Relaxed crystal structures

Fe3Ni2Cu3 (P4/mmm), relaxed in r2SCAN:
{"group": "P4/mmm", "cell": {"a": 2.515, "c": 14.415}, "sites": [["Fe", "1a", 0, 0, 0], ["Ni", "2h", 0.5, 0.5, 0.123], ["Fe", "2g", 0, 0, 0.2443], ["Cu", "2h", 0.5, 0.5, 0.3748], ["Cu", "1b", 0, 0, 0.5]]}

Fe3Cu3Zn2 (P4/mmm), relaxed in r2SCAN:
{"group": "P4/mmm", "cell": {"a": 2.915, "c": 11.412}, "sites": [["Fe", "1a", 0, 0, 0], ["Fe", "2h", 0.5, 0.5, 0.1188], ["Cu", "2g", 0, 0, 0.245], ["Zn", "2h", 0.5, 0.5, 0.371], ["Cu", "1b", 0, 0, 0.5]]}

Fe3Ag3Au2 (P4/mmm), relaxed in r2SCAN:
{"group": "P4/mmm", "cell": {"a": 2.929, "c": 14.37}, "sites": [["Fe", "1a", 0, 0, 0], ["Fe", "2h", 0.5, 0.5, 0.0947], ["Au", "2g", 0, 0, 0.2155], ["Ag", "2h", 0.5, 0.5, 0.3591], ["Ag", "1b", 0, 0, 0.5]]}

Fe3Ag2Au3 (P4/mmm), relaxed in r2SCAN:
{"group": "P4/mmm", "cell": {"a": 2.922, "c": 14.46}, "sites": [["Fe", "1a", 0, 0, 0], ["Fe", "2h", 0.5, 0.5, 0.0946], ["Au", "2g", 0, 0, 0.215], ["Ag", "2h", 0.5, 0.5, 0.3583], ["Au", "1b", 0, 0, 0.5]]}

Fe3Cu2Au3 (P4/mmm), relaxed in r2SCAN:
{"group": "P4/mmm", "cell": {"a": 2.976, "c": 12.636}, "sites": [["Fe", "1a", 0, 0, 0], ["Fe", "2h", 0.5, 0.5, 0.1056], ["Au", "2g", 0, 0, 0.2391], ["Cu", "2h", 0.5, 0.5, 0.3705], ["Au", "1b", 0, 0, 0.5]]}

Fe3Ag3Zn2 (P4/mmm), relaxed in r2SCAN:
{"group": "P4/mmm", "cell": {"a": 2.954, "c": 13.122}, "sites": [["Fe", "1a", 0, 0, 0], ["Fe", "2h", 0.5, 0.5, 0.1006], ["Zn", "2g", 0, 0, 0.213], ["Ag", "2h", 0.5, 0.5, 0.3461], ["Ag", "1b", 0, 0, 0.5]]}

Fe3Rh2Ir3 (P4/mmm), relaxed in r2SCAN:
{"group": "P4/mmm", "cell": {"a": 2.746, "c": 14.099}, "sites": [["Fe", "1a", 0, 0, 0], ["Fe", "2h", 0.5, 0.5, 0.1109], ["Rh", "2g", 0, 0, 0.2293], ["Ir", "2h", 0.5, 0.5, 0.3664], ["Ir", "1b", 0, 0, 0.5]]}

Fe3Rh3Pt2 (P4/mmm), relaxed in r2SCAN:
{"group": "P4/mmm", "cell": {"a": 2.745, "c": 14.52}, "sites": [["Fe", "1a", 0, 0, 0], ["Pt", "2h", 0.5, 0.5, 0.1245], ["Fe", "2g", 0, 0, 0.2532], ["Rh", "2h", 0.5, 0.5, 0.3693], ["Rh", "1b", 0, 0, 0.5]]}

Fe3Co3Rh2 (P4/mmm), relaxed in r2SCAN:
{"group": "P4/mmm", "cell": {"a": 2.875, "c": 11.906}, "sites": [["Fe", "1a", 0, 0, 0], ["Co", "2h", 0.5, 0.5, 0.1183], ["Fe", "2g", 0, 0, 0.2357], ["Rh", "2h", 0.5, 0.5, 0.3636], ["Co", "1b", 0, 0, 0.5]]}

Fe3Co2Ir3 (P4/mmm), relaxed in r2SCAN:
{"group": "P4/mmm", "cell": {"a": 2.802, "c": 12.83}, "sites": [["Fe", "1a", 0, 0, 0], ["Co", "2h", 0.5, 0.5, 0.1128], ["Fe", "2g", 0, 0, 0.2243], ["Ir", "2h", 0.5, 0.5, 0.3527], ["Ir", "1b", 0, 0, 0.5]]}

Fe3Co2Ir3 (P4mm), relaxed in r2SCAN:
{"group": "P4mm", "cell": {"a": 2.961, "c": 11.854}, "sites": [["Fe", "1a", 0, 0, 0], ["Co", "1b", 0.5, 0.5, 0.1168], ["Fe", "1a", 0, 0, 0.2306], ["Ir", "1b", 0.5, 0.5, 0.3592], ["Fe", "1a", 0, 0, 0.4904], ["Ir", "1b", 0.5, 0.5, 0.6156], ["Co", "1a", 0, 0, 0.7455], ["Ir", "1b", 0.5, 0.5, 0.8755]]}
